Relaxed crystal structures

Sr2FeAlO6 (Fm-3m), relaxed in r2SCAN+U:
{"group": "Fm-3m", "cell": {"a": 7.561}, "sites": [["Sr", "8c", 0.25, 0.25, 0.25], ["Al", "4a", 0, 0, 0], ["Fe", "4b", 0.5, 0.5, 0.5], ["O", "24e", 0.2526, 0, 0]]}

Sr4Fe2Al2O11 (Cmmm), relaxed in r2SCAN+U:
{"group": "Cmmm", "cell": {"a": 10.77, "b": 7.569, "c": 5.371}, "sites": [["Sr", "2c", 0.5, 0, 0.5], ["Sr", "2d", 0, 0, 0.5], ["Sr", "4g", 0.259, 0, 0], ["Fe", "4i", 0.5, 0.2475, 0], ["Al", "4f", 0.25, 0.25, 0.5], ["O", "2b", 0.5, 0, 0], ["O", "4h", 0.266, 0, 0.5], ["O", "16r", 0.3785, 0.2733, 0.2414]]}

Sr2FeTiO6 (P4/mmm), relaxed in r2SCAN+U:
{"group": "P4/mmm", "cell": {"a": 5.491, "c": 3.886}, "sites": [["Sr", "2e", 0, 0.5, 0.5], ["Fe", "1a", 0, 0, 0], ["Ti", "1c", 0.5, 0.5, 0], ["O", "1b", 0, 0, 0.5], ["O", "1d", 0.5, 0.5, 0.5], ["O", "4j", 0.2492, 0.2492, 0]]}

Sr4Co2Fe2O11 (P2/m), relaxed in r2SCAN+U:
{"group": "P2/m", "cell": {"a": 6.691, "b": 5.458, "c": 6.703, "beta": 110.54}, "sites": [["Sr", "1a", 0, 0, 0], ["Sr", "1g", 0.5, 0, 0.5], ["Sr", "2n", 0.2425, 0.5, 0.7607], ["Co", "1c", 0, 0, 0.5], ["Co", "1d", 0.5, 0, 0], ["Fe", "2n", 0.247, 0.5, 0.2493], ["O", "1b", 0, 0.5, 0], ["O", "2m", 0.2408, 0, 0.7817], ["O", "4o", 0.1513, 0.2596, 0.3971], ["O", "4o", 0.3942, 0.2651, 0.1626]]}

Sr4Fe2Ga2O11 (Cmmm), relaxed in r2SCAN+U:
{"group": "Cmmm", "cell": {"a": 7.649, "b": 10.937, "c": 5.448}, "sites": [["Sr", "2a", 0, 0, 0], ["Sr", "2b", 0.5, 0, 0], ["Sr", "4j", 0, 0.2589, 0.5], ["Fe", "4h", 0.2531, 0, 0.5], ["Ga", "4e", 0.25, 0.25, 0], ["O", "2c", 0.5, 0, 0.5], ["O", "4i", 0, 0.2709, 0], ["O", "16r", 0.2232, 0.1195, 0.2629]]}

Sr4Fe4O11 (C2/m), relaxed in r2SCAN+U:
{"group": "C2/m", "cell": {"a": 10.977, "b": 7.725, "c": 5.517, "beta": 89.79}, "sites": [["Sr", "8j", 0.1275, 0.2574, 0.7445], ["Fe", "4i", 0.1314, 0, 0.2661], ["Fe", "4i", 0.3794, 0, 0.7518], ["O", "4i", 0.2552, 0, 0.5035], ["O", "4i", 0.2282, 0, -0.0079], ["O", "2b", 0, 0.5, 0], ["O", "2c", 0, 0, 0.5], ["O", "2d", 0, 0.5, 0.5], ["O", "8j", 0.1146, 0.2363, 0.2336]]}

Sr2Ca2Fe4O11 (C2), relaxed in r2SCAN+U:
{"group": "C2", "cell": {"a": 10.825, "b": 7.693, "c": 5.435, "beta": 88.88}, "sites": [["Ca", "4c", 0.1131, 0.262, 0.7303], ["Sr", "4c", 0.1258, 0.7445, 0.7378], ["Fe", "4c", 0.1312, 0.0001, 0.2538], ["Fe", "4c", 0.3739, 0.0011, 0.7532], ["O", "4c", 0.2628, -0.0109, 0.4718], ["O", "4c", 0.2099, 0.0124, 0.9511], ["O", "2a", 0, 0.489, 0], ["O", "2b", 0, 0.0047, 0.5], ["O", "2b", 0, 0.497, 0.5], ["O", "4c", 0.1158, 0.2385, 0.24], ["O", "4c", 0.1155, 0.7629, 0.2255]]}
